Relaxed crystal structures

Nb8C7 (Fm-3m), relaxed in r2SCAN:
{"group": "Fm-3m", "cell": {"a": 8.93}, "sites": [["Nb", "24e", 0.2539, 0, 0], ["Nb", "8c", 0.25, 0.25, 0.25], ["C", "4b", 0.5, 0.5, 0.5], ["C", "24d", 0, 0.25, 0.25]]}

NbC (P63/mmc), relaxed in r2SCAN:
{"group": "P6_3/mmc", "cell": {"a": 3.113, "c": 5.349}, "sites": [["C", "2a", 0, 0, 0], ["Nb", "2c", "1/3", "2/3", 0.25]]}
